Relaxed structures from a DFT study of interstitial H near the interface of monoclinic HfO2(001) on amorphous SiO2

They can include metastable forms and reference structures, such as a clean host or a free molecule. Learned potentials proposed many of the starting structures, and made any amorphous part.

A periodic cell (HHf50O178Si39, net moment 1 μB), relaxed in r2SCAN:
268
Lattice="11.4649 0 0 0.1224 11.5557 0 0 0 26.6217" pbc="T T T"
O 0.528 4.084 0.047
O 10.486 1.839 0.099
O 2.875 8.646 0.086
O 7.932 8.843 0.112
O 3.442 11.323 0.084
O 1.165 6.736 0.197
O 6.143 4.167 0.297
O 2.772 2.298 0.507
O 9.641 5.299 0.531
O 0.582 9.314 0.507
O 7.445 0.256 0.62
Hf 5.67 11.408 0.688
O 5.453 7.016 0.753
Hf 3.542 6.784 0.948
Hf 9.99 9.021 0.974
Hf 0.773 2.237 1.218
Hf 7.751 4.496 1.236
Hf 9.117 0.791 1.399
Hf 4.719 3.196 1.382
Hf 2.401 10.101 1.546
Hf 0.129 5.587 1.58
O 3.604 4.902 1.746
Hf 6.819 7.991 1.677
O 1.185 0.317 1.77
O 8.302 2.692 1.803
O 5.851 9.731 1.887
O 10.628 7.359 1.999
O 5.468 1.451 2.359
O 10.126 10.694 2.396
O 0.909 3.776 2.54
O 7.745 6.168 2.461
O 3.287 8.359 2.563
O 10.809 1.752 2.737
O 8.611 8.673 2.722
O 6.291 4.026 2.82
O 1.675 6.278 2.817
O 3.855 10.972 2.771
O 3.541 2.858 3.229
O 10.327 5.121 3.232
O 8.138 0.563 3.283
O 1.244 9.741 3.27
O 5.885 7.584 3.496
Hf 0.209 0.007 3.652
Hf 7.14 2.3 3.685
Hf 2.616 4.623 3.696
Hf 9.492 6.975 3.71
Hf 4.833 9.355 3.746
Hf 3.971 1.058 4.026
Hf 1.77 7.937 4.127
Hf 8.665 10.306 4.095
Hf 10.856 3.358 4.153
Hf 6.316 5.691 4.173
O 1.934 0.792 4.403
O 8.851 3.044 4.502
O 4.318 5.395 4.472
O 6.651 10.035 4.454
O 11.225 7.561 4.561
O 5.864 1.318 5.032
O 10.546 10.554 5.043
O 1.308 3.639 5.098
O 8.22 5.931 5.116
O 3.646 8.251 5.157
O 11.147 1.472 5.336
O 4.369 10.729 5.345
O 6.598 3.784 5.385
O 2.06 6.081 5.414
O 8.947 8.39 5.373
O 3.593 2.047 5.904
O 1.361 8.974 5.919
O 8.277 11.301 5.927
O 10.496 4.383 5.962
O 5.955 6.591 6.055
Hf 1.589 1.739 6.284
Hf 8.477 4.057 6.348
Hf 10.849 8.62 6.342
Hf 6.277 10.961 6.296
Hf 3.925 6.358 6.378
Hf 9.903 0.418 6.709
Hf 5.316 2.75 6.715
Hf 3.106 9.654 6.742
Hf 0.772 5.064 6.787
Hf 7.7 7.346 6.789
O 2.135 11.446 7.037
O 8.967 2.237 7.129
O 4.363 4.533 7.137
O 6.712 9.123 7.097
O 11.314 6.857 7.233
O 10.88 10.277 7.642
O 6.21 1.048 7.656
O 1.652 3.353 7.71
O 8.576 5.652 7.772
O 4.003 7.956 7.766
O 0.098 1.291 7.949
O 4.779 10.52 7.931
O 7.014 3.627 7.996
O 2.444 5.918 8.042
O 9.349 8.194 8.032
O 8.826 0.083 8.521
O 4.278 2.431 8.542
O 2.005 9.299 8.507
O 11.154 4.708 8.626
O 6.667 7.034 8.687
Hf 7.91 1.874 8.905
Hf 5.665 8.807 8.943
Hf 1.086 11.114 8.876
Hf 3.321 4.209 8.977
Hf 10.23 6.516 9.071
Hf 4.703 0.597 9.285
Hf 0.16 2.894 9.373
Hf 7.1 5.205 9.439
Hf 9.38 9.832 9.356
Hf 2.494 7.556 9.455
O 2.706 0.25 9.666
O 7.391 9.536 9.723
O 9.636 2.44 9.868
O 5.093 4.891 9.862
O 0.528 7.103 9.92
O 11.261 10.125 10.203
O 6.591 0.837 10.252
O 2.024 3.172 10.303
O 8.964 5.382 10.409
O 4.43 7.731 10.394
O 0.459 0.99 10.544
O 7.331 3.292 10.539
O 5.135 10.229 10.512
O 2.828 5.599 10.64
O 9.688 7.919 10.727
O 4.317 1.614 11.074
O 2.111 8.842 11.109
O 8.968 10.954 11.137
O 11.254 3.865 11.264
Hf 2.312 1.205 11.529
O 6.713 6.111 11.525
Hf 9.215 3.623 11.596
Hf 4.707 5.916 11.635
Hf 7.059 10.456 11.603
Hf 0.115 8.251 11.71
Hf 6.131 2.191 11.797
Hf 10.751 11.533 11.832
Hf 3.855 9.463 11.903
Hf 1.555 4.587 12.036
Hf 8.414 7.024 12.375
O 7.526 8.753 12.369
O 3.028 11.142 12.357
O 5.005 3.846 12.494
O 1.464 6.879 12.571
O 11.001 9.833 12.712
O 9.638 1.652 12.796
O 2.535 2.883 12.847
O 7.21 0.663 12.881
O 4.007 7.713 13.01
O 0.699 0.66 13.142
O 7.607 3.069 13.053
O 9.357 4.929 13.101
O 5.461 10.497 13.088
O 10.486 7.068 13.168
O 3.286 5.392 13.278
Si 3.993 3.088 13.546
O 4.773 1.582 13.614
Si 2.713 6.885 13.595
Si 8.25 1.701 13.65
O 0.483 4.783 13.666
Si 10.592 5.585 13.943
Si 5.03 0.033 14.246
O 1.596 9.826 14.266
O 8.08 6.929 14.357
Si 0.835 11.297 14.465
O 10.788 11.044 15.05
O 3.871 3.506 15.058
O 2.288 7.403 15.073
O 3.931 11.004 15.088
O 8.2 1.67 15.275
O 6.137 0.236 15.394
H 11.105 2.598 15.396
O 10.411 5.405 15.546
Si 1.59 8.797 15.535
O 8.937 9.143 15.528
O 1.534 0.418 15.711
Si 8.224 7.683 15.758
O 11.499 8.645 15.93
Si 10.334 9.791 15.988
Si 6.886 1.381 16.236
Si 2.902 11.113 16.313
O 5.993 2.737 16.423
O 6.761 7.857 16.402
Si 4.6 3.582 16.484
O 2.416 9.597 16.695
O 4.777 5.161 16.763
O 9.043 6.94 16.978
Si 10.26 5.885 17.08
O 3.531 2.974 17.521
O 10.22 10.337 17.489
O 3.425 0.318 17.572
O 0.165 6.594 17.575
O 7.201 0.786 17.705
O 4.57 7.714 17.65
Si 6.082 8.321 17.776
Si 4.206 6.15 17.919
O 6.316 9.909 17.859
O 2.628 5.986 18.116
O 10.012 4.721 18.227
Si 3.08 1.691 18.375
O 1.503 1.702 18.691
Si 7.028 11.084 18.715
Si 1.217 6.381 18.775
Si 10.062 10.588 19.062
O 4.987 5.662 19.248
O 6.658 7.702 19.176
O 10.738 0.378 19.448
O 8.465 10.686 19.373
O 1.368 7.732 19.631
O 3.977 1.737 19.701
Si 10.714 4.4 19.688
O 0.661 5.197 19.725
Si 0.382 1.477 19.844
O 10.759 9.38 19.895
O 5.941 11.38 19.872
O 11.017 2.847 19.971
Si 6.149 6.44 20.05
O 7.394 5.465 20.325
Si 0.74 8.931 20.486
O 1.819 10.152 20.451
Si 4.822 0.791 20.692
O 9.805 4.874 20.944
O 1.18 1.025 21.205
O 5.849 1.717 21.514
O 5.469 6.83 21.481
O 3.678 0.006 21.569
Si 8.334 5.023 21.563
Si 2.193 11.26 21.591
O 5.222 4.198 21.975
O 0.554 8.492 22.04
O 7.752 3.603 22.152
Si 6.25 3.008 22.373
Si 5.031 5.703 22.559
O 8.295 6.196 22.706
O 1.705 10.624 23.025
O 3.538 5.832 23.098
Si 0.742 9.339 23.404
O 6.058 2.486 23.904
O 5.994 5.824 23.855
O 10.766 9.807 23.947
Si 7.383 6.602 24.003
O 10.118 0.698 24.325
O 7.098 8.164 24.263
O 11.233 2.982 24.409
O 1.697 4.689 24.354
O 8.268 10.41 24.497
O 3.526 1.432 24.582
Si 3.209 5.18 24.555
O 1.333 8.408 24.587
O 10.693 5.496 24.754
Si 9.797 10.762 24.799
Si 4.802 2.434 24.899
O 4.127 3.892 24.931
Si 0.323 4.358 25.059
Si 11.084 1.608 25.2
O 8.129 6.022 25.327
Si 7.261 9.415 25.299
O 1.119 1.062 25.662
O 3.444 6.229 25.704
O 5.929 10.201 25.719
Si 9.677 6.214 25.78
Si 2.752 1.092 25.971
O 10.13 7.725 26
Si 1.375 8.219 26.187
O 5.21 1.832 26.369
O 9.967 10.766 26.418

A periodic cell (HHf50O178Si39, charge +1), relaxed in HSE06:
268
Lattice="11.4649 0 0 0.1224 11.5557 0 0 0 26.6217" pbc="T T T"
O 0.525 4.082 0.042
O 10.481 1.837 0.094
O 2.876 8.644 0.077
O 7.934 8.851 0.105
O 3.439 11.32 0.094
O 1.196 6.726 0.221
O 6.113 4.149 0.299
O 2.764 2.295 0.501
O 9.632 5.282 0.545
O 0.582 9.297 0.503
O 7.447 0.269 0.604
Hf 5.681 11.412 0.647
O 5.467 7.018 0.728
Hf 3.558 6.782 0.896
Hf 9.986 9.019 0.96
Hf 0.766 2.236 1.21
Hf 7.719 4.501 1.229
Hf 9.107 0.805 1.395
Hf 4.689 3.192 1.373
Hf 2.389 10.097 1.543
Hf 0.114 5.586 1.58
Hf 6.807 8.01 1.667
O 1.175 0.317 1.776
O 8.282 2.701 1.806
O 3.587 4.918 1.75
O 5.822 9.742 1.874
O 10.614 7.357 2.001
O 5.444 1.458 2.354
O 10.104 10.702 2.39
O 0.884 3.777 2.537
O 7.723 6.176 2.455
O 3.259 8.352 2.557
O 10.799 1.752 2.732
O 8.598 8.678 2.711
O 6.277 4.033 2.817
O 1.63 6.267 2.849
O 3.819 10.963 2.795
O 3.511 2.858 3.213
O 10.309 5.125 3.235
O 8.117 0.569 3.273
O 1.222 9.741 3.263
O 5.862 7.589 3.476
Hf 0.192 0.003 3.638
Hf 7.117 2.301 3.669
Hf 2.598 4.627 3.684
Hf 9.473 6.975 3.694
Hf 4.807 9.354 3.735
Hf 3.942 1.061 4.017
Hf 10.831 3.361 4.144
Hf 1.743 7.938 4.118
Hf 8.638 10.312 4.083
Hf 6.29 5.7 4.159
O 1.907 0.8 4.41
O 8.827 3.047 4.506
O 4.295 5.398 4.479
O 6.626 10.04 4.455
O 11.197 7.577 4.563
O 5.831 1.328 5.03
O 10.514 10.563 5.04
O 1.277 3.65 5.1
O 8.188 5.942 5.113
O 3.614 8.261 5.154
O 11.124 1.478 5.336
O 6.574 3.791 5.382
O 2.043 6.085 5.425
O 8.92 8.397 5.358
O 4.351 10.729 5.351
O 3.564 2.063 5.891
O 1.336 8.987 5.917
O 8.252 11.316 5.918
O 10.471 4.39 5.957
O 5.928 6.613 6.039
Hf 1.566 1.753 6.27
Hf 8.453 4.07 6.329
Hf 10.822 8.647 6.316
Hf 6.254 10.979 6.282
Hf 3.906 6.37 6.364
Hf 9.869 0.444 6.697
Hf 5.284 2.764 6.702
Hf 3.076 9.671 6.731
Hf 0.748 5.072 6.77
Hf 7.67 7.366 6.77
O 2.101 11.462 7.04
O 8.934 2.255 7.139
O 4.333 4.546 7.143
O 6.692 9.145 7.109
O 11.287 6.867 7.219
O 10.842 10.307 7.637
O 6.174 1.069 7.659
O 1.616 3.369 7.719
O 8.54 5.67 7.767
O 3.967 7.975 7.761
O 4.755 10.534 7.936
O 0.066 1.317 7.955
O 6.982 3.642 7.994
O 9.329 8.217 8.004
O 2.419 5.926 8.051
O 8.787 0.108 8.522
O 4.234 2.438 8.527
O 1.981 9.321 8.512
O 11.115 4.72 8.62
O 6.626 7.043 8.666
Hf 7.867 1.893 8.897
Hf 5.634 8.818 8.928
Hf 1.055 11.134 8.86
Hf 3.28 4.208 8.96
Hf 10.21 6.527 9.008
Hf 4.668 0.611 9.28
Hf 9.347 9.86 9.328
Hf 0.11 2.908 9.372
Hf 7.044 5.219 9.415
Hf 2.463 7.571 9.428
O 2.667 0.281 9.665
O 7.37 9.511 9.754
O 9.59 2.489 9.88
O 5.043 4.905 9.859
O 0.492 7.119 9.908
O 11.223 10.146 10.191
O 6.546 0.856 10.258
O 1.949 3.228 10.329
O 8.903 5.458 10.423
O 4.384 7.738 10.383
O 0.423 1.015 10.55
O 7.294 3.319 10.545
O 5.119 10.223 10.518
O 2.78 5.596 10.661
O 9.644 7.954 10.662
O 4.266 1.661 11.056
O 2.086 8.816 11.119
O 8.942 10.941 11.144
O 11.191 3.924 11.305
Hf 2.282 1.216 11.524
O 6.656 6.148 11.49
Hf 9.153 3.638 11.608
Hf 4.667 5.916 11.627
Hf 7.052 10.411 11.621
Hf 0.112 8.268 11.68
Hf 6.082 2.195 11.796
Hf 10.729 11.534 11.828
Hf 3.833 9.456 11.897
Hf 1.491 4.64 12.006
Hf 8.468 7.025 12.131
O 2.999 11.136 12.318
O 7.534 8.703 12.436
O 4.956 3.868 12.512
O 1.411 6.837 12.586
O 11.014 9.844 12.7
O 9.604 1.667 12.786
O 7.172 0.653 12.868
O 2.455 2.925 12.855
O 7.57 3.051 13.049
O 10.446 7.077 13.011
O 3.967 7.664 12.986
O 0.681 0.658 13.146
O 9.149 5.032 13.06
O 5.436 10.484 13.078
O 3.182 5.35 13.319
Si 3.93 3.105 13.545
O 4.727 1.59 13.57
Si 8.214 1.682 13.637
Si 2.672 6.867 13.6
O 0.19 4.895 13.752
Si 10.125 5.823 14.122
Si 5.01 0.046 14.215
O 1.591 9.808 14.273
H 0.373 4.376 14.542
Si 0.834 11.278 14.457
O 8.705 6.813 14.603
O 3.804 3.427 15.08
O 2.276 7.399 15.073
O 3.907 11.037 15.052
O 10.795 11.029 15.051
O 8.189 1.655 15.256
O 6.119 0.242 15.357
Si 1.618 8.802 15.558
O 1.52 0.403 15.707
O 10.377 5.252 15.681
O 8.997 9.178 15.77
Si 8.488 7.648 15.978
O 11.544 8.663 16.015
Si 10.419 9.85 16.101
Si 6.878 1.362 16.219
Si 2.909 11.127 16.301
O 5.981 2.712 16.403
O 6.956 7.677 16.449
Si 4.583 3.541 16.483
O 4.756 5.127 16.695
O 2.478 9.597 16.683
Si 10.398 5.78 17.222
O 9.298 6.964 17.216
O 3.442 0.325 17.549
O 0.397 6.381 17.544
O 3.551 2.962 17.568
O 4.715 7.652 17.629
O 10.422 10.489 17.56
O 7.21 0.751 17.671
Si 6.226 8.241 17.78
O 6.463 9.828 17.812
Si 4.344 6.095 17.927
O 2.803 5.961 18.31
Si 3.122 1.663 18.412
O 10.133 4.672 18.397
Si 7.095 11.041 18.684
O 1.555 1.665 18.766
Si 1.348 6.344 18.849
O 5.248 5.551 19.143
Si 10.148 10.65 19.133
O 6.776 7.672 19.204
O 8.539 10.705 19.348
O 10.776 0.429 19.618
O 1.384 7.764 19.585
O 4.051 1.668 19.711
O 5.995 11.307 19.832
Si 10.844 4.399 19.865
O 0.761 5.24 19.869
O 10.815 9.413 19.934
Si 0.485 1.471 19.973
Si 6.288 6.38 20.046
O 11.19 2.866 20.157
O 7.543 5.45 20.379
Si 0.794 8.936 20.499
O 1.893 10.135 20.479
Si 4.914 0.726 20.689
O 9.914 4.849 21.106
O 1.317 0.993 21.294
O 5.493 6.747 21.418
O 5.958 1.66 21.482
Si 2.306 11.206 21.637
O 3.914 11.495 21.589
Si 8.416 4.993 21.656
O 5.271 4.137 21.948
O 0.606 8.469 22.041
O 7.798 3.575 22.209
Si 6.299 2.955 22.367
Si 5.055 5.641 22.517
O 8.336 6.173 22.78
O 3.557 5.772 23.044
O 1.809 10.555 23.056
Si 0.791 9.309 23.409
O 5.997 5.799 23.824
O 6.04 2.431 23.886
O 10.825 9.824 23.934
Si 7.373 6.58 24.032
O 10.121 0.694 24.322
O 1.682 4.715 24.343
O 7.086 8.14 24.277
O 11.25 2.972 24.406
Si 3.21 5.164 24.514
O 8.306 10.363 24.464
O 3.507 1.407 24.578
O 1.33 8.358 24.595
O 10.665 5.469 24.765
Si 9.824 10.748 24.78
Si 4.783 2.41 24.876
O 4.11 3.865 24.894
Si 0.32 4.354 25.055
Si 11.084 1.604 25.198
Si 7.279 9.406 25.282
O 8.098 6.007 25.374
O 1.113 1.061 25.679
O 3.463 6.213 25.661
O 5.956 10.21 25.69
Si 9.659 6.19 25.794
Si 2.748 1.084 25.974
O 10.124 7.695 26.014
Si 1.378 8.202 26.192
O 5.184 1.823 26.355
O 9.973 10.752 26.4

A periodic cell (HHf50O178Si39, charge +1), relaxed in HSE06:
268
Lattice="11.4649 0 0 0.1224 11.5557 0 0 0 26.6217" pbc="T T T"
O 0.525 4.084 0.048
O 10.491 1.838 0.102
O 2.879 8.646 0.085
O 7.941 8.845 0.104
O 3.447 11.326 0.093
O 1.187 6.737 0.214
O 6.144 4.152 0.306
O 2.778 2.3 0.512
O 9.635 5.297 0.53
O 0.589 9.308 0.508
O 7.452 0.267 0.616
O 5.465 7.019 0.747
Hf 5.686 11.41 0.662
Hf 3.556 6.787 0.924
Hf 9.999 9.019 0.965
Hf 0.78 2.237 1.213
Hf 7.747 4.495 1.239
Hf 9.121 0.795 1.398
Hf 4.714 3.196 1.38
Hf 2.402 10.102 1.544
Hf 0.126 5.59 1.577
Hf 6.822 8.002 1.669
O 1.189 0.318 1.778
O 8.304 2.694 1.814
O 3.609 4.913 1.757
O 5.847 9.738 1.883
O 10.628 7.358 2.006
O 5.465 1.459 2.362
O 10.123 10.698 2.399
O 0.904 3.781 2.539
O 7.742 6.173 2.463
O 3.279 8.359 2.563
O 10.818 1.752 2.736
O 8.614 8.674 2.719
O 6.299 4.03 2.823
O 1.66 6.273 2.832
O 3.848 10.967 2.784
O 3.536 2.859 3.223
O 10.324 5.121 3.231
O 8.139 0.562 3.28
O 1.244 9.742 3.27
O 5.884 7.587 3.485
Hf 0.211 0.004 3.643
Hf 7.142 2.297 3.672
Hf 2.618 4.625 3.684
Hf 9.493 6.972 3.701
Hf 4.831 9.352 3.734
Hf 3.967 1.059 4.017
Hf 10.856 3.358 4.145
Hf 1.763 7.936 4.12
Hf 8.664 10.307 4.089
Hf 6.314 5.697 4.164
O 1.933 0.797 4.408
O 8.854 3.041 4.509
O 4.319 5.399 4.478
O 6.652 10.034 4.458
O 11.221 7.567 4.569
O 5.858 1.321 5.033
O 10.54 10.558 5.046
O 1.302 3.643 5.1
O 8.214 5.935 5.119
O 3.638 8.255 5.156
O 11.15 1.471 5.336
O 4.374 10.725 5.346
O 6.602 3.783 5.381
O 2.063 6.08 5.416
O 8.949 8.389 5.376
O 3.594 2.054 5.897
O 1.361 8.973 5.924
O 8.278 11.308 5.923
O 10.497 4.386 5.959
O 5.957 6.605 6.047
Hf 1.594 1.747 6.267
Hf 8.482 4.061 6.33
Hf 10.851 8.627 6.333
Hf 6.281 10.967 6.282
Hf 3.929 6.371 6.357
Hf 9.9 0.427 6.696
Hf 5.321 2.751 6.696
Hf 3.104 9.666 6.731
Hf 0.771 5.071 6.774
Hf 7.699 7.354 6.782
O 2.125 11.452 7.038
O 8.968 2.243 7.138
O 4.371 4.54 7.132
O 6.718 9.131 7.107
O 11.306 6.856 7.235
O 10.872 10.291 7.643
O 6.21 1.058 7.657
O 1.651 3.363 7.715
O 8.572 5.659 7.774
O 3.997 7.97 7.763
O 4.784 10.528 7.927
O 0.098 1.307 7.951
O 7.019 3.632 7.987
O 2.453 5.925 8.033
O 9.355 8.198 8.044
O 8.825 0.091 8.522
O 4.278 2.434 8.528
O 2.013 9.316 8.517
O 11.152 4.708 8.628
O 6.664 7.036 8.682
Hf 7.902 1.875 8.889
Hf 3.337 4.21 8.932
Hf 5.667 8.81 8.927
Hf 1.078 11.122 8.861
Hf 10.229 6.511 9.057
Hf 4.695 0.599 9.273
Hf 9.373 9.847 9.347
Hf 0.152 2.893 9.361
Hf 7.103 5.203 9.413
Hf 2.49 7.566 9.427
O 2.694 0.272 9.658
O 7.392 9.532 9.736
O 9.639 2.458 9.879
O 5.1 4.9 9.859
O 0.526 7.109 9.907
O 11.253 10.132 10.201
O 6.574 0.84 10.252
O 2.013 3.206 10.306
O 8.949 5.381 10.414
O 4.421 7.733 10.388
O 7.327 3.29 10.523
O 5.13 10.224 10.506
O 0.455 1.003 10.552
O 2.84 5.59 10.614
O 9.692 7.897 10.759
O 4.301 1.627 11.062
O 2.105 8.792 11.128
O 8.964 10.949 11.141
O 11.259 3.915 11.299
Hf 2.315 1.19 11.521
O 6.711 6.13 11.541
Hf 9.197 3.622 11.576
Hf 4.721 5.919 11.618
Hf 7.052 10.463 11.593
Hf 0.119 8.242 11.695
Hf 6.114 2.197 11.785
Hf 10.75 11.522 11.833
Hf 1.597 4.585 11.921
Hf 3.856 9.446 11.894
O 2.998 11.111 12.32
Hf 8.399 7.052 12.361
O 7.505 8.757 12.392
O 4.99 3.854 12.491
O 1.418 6.77 12.548
O 11.009 9.818 12.701
O 9.627 1.648 12.796
O 2.503 2.897 12.842
O 7.187 0.674 12.868
O 7.604 3.069 13.024
O 3.973 7.667 12.984
O 9.353 4.902 13.119
O 5.439 10.501 13.073
O 0.686 0.645 13.156
O 10.507 7.048 13.202
O 3.241 5.346 13.264
Si 3.973 3.101 13.537
O 4.749 1.592 13.588
Si 8.234 1.702 13.637
Si 2.683 6.845 13.565
O 0.452 4.743 13.786
Si 10.47 5.626 14.01
Si 5.016 0.044 14.227
O 1.588 9.799 14.257
O 8.176 6.904 14.38
H 0.639 4.176 14.541
Si 0.818 11.26 14.461
O 2.246 7.37 15.031
O 10.775 11.009 15.046
O 3.838 3.489 15.056
O 3.908 11.041 15.065
O 8.181 1.681 15.258
O 6.128 0.241 15.364
Si 1.594 8.777 15.527
O 10.42 5.329 15.597
O 8.953 9.12 15.59
O 1.502 0.38 15.715
Si 8.247 7.66 15.789
O 11.515 8.636 15.957
Si 10.349 9.78 16.024
Si 6.874 1.374 16.224
Si 2.891 11.099 16.302
O 5.971 2.721 16.411
O 6.776 7.819 16.404
Si 4.577 3.558 16.484
O 2.454 9.564 16.66
O 4.746 5.134 16.758
O 9.056 6.894 16.997
Si 10.26 5.843 17.141
O 3.507 2.938 17.507
O 10.264 10.349 17.511
O 3.398 0.294 17.567
O 0.182 6.537 17.584
O 4.586 7.684 17.646
O 7.192 0.763 17.681
Si 6.094 8.292 17.778
Si 4.215 6.126 17.93
O 6.333 9.878 17.857
O 2.638 5.976 18.149
O 10.02 4.681 18.272
Si 3.069 1.662 18.381
O 1.497 1.683 18.708
Si 7.033 11.066 18.704
Si 1.225 6.361 18.804
Si 10.071 10.589 19.084
O 5.02 5.627 19.233
O 6.672 7.672 19.171
O 8.471 10.683 19.357
O 10.734 0.379 19.483
O 1.347 7.723 19.634
O 3.983 1.708 19.688
Si 10.73 4.377 19.739
O 0.668 5.184 19.756
Si 0.394 1.458 19.878
O 10.758 9.379 19.914
O 5.951 11.368 19.858
O 11.043 2.833 20.02
Si 6.166 6.413 20.048
O 7.412 5.447 20.33
Si 0.736 8.921 20.502
O 1.825 10.129 20.46
Si 4.833 0.772 20.685
O 9.814 4.857 20.978
O 1.203 0.997 21.222
O 5.853 1.707 21.5
O 5.466 6.809 21.463
Si 8.336 5.006 21.578
Si 2.214 11.23 21.598
O 3.818 11.536 21.56
O 5.234 4.188 21.977
O 0.552 8.478 22.05
O 7.754 3.586 22.159
Si 6.253 2.991 22.369
Si 5.034 5.692 22.552
O 8.294 6.185 22.708
O 1.731 10.595 23.029
O 3.539 5.814 23.085
Si 0.753 9.326 23.41
O 5.991 5.836 23.846
O 6.048 2.462 23.894
Si 7.383 6.602 23.998
O 10.786 9.811 23.954
O 10.132 0.697 24.329
O 7.112 8.165 24.256
O 11.238 2.979 24.413
O 1.697 4.687 24.355
Si 3.211 5.171 24.542
O 8.286 10.405 24.488
O 3.52 1.425 24.584
O 1.335 8.394 24.594
O 10.694 5.49 24.759
Si 9.81 10.762 24.797
Si 4.796 2.426 24.89
O 4.127 3.882 24.92
Si 0.325 4.356 25.059
Si 11.09 1.61 25.205
O 8.131 6.025 25.321
Si 7.277 9.413 25.287
O 1.124 1.078 25.683
O 3.451 6.215 25.693
O 5.948 10.2 25.709
Si 9.676 6.206 25.778
Si 2.761 1.095 25.979
O 10.14 7.71 26.014
Si 1.381 8.214 26.19
O 5.199 1.827 26.364
O 9.971 10.763 26.416
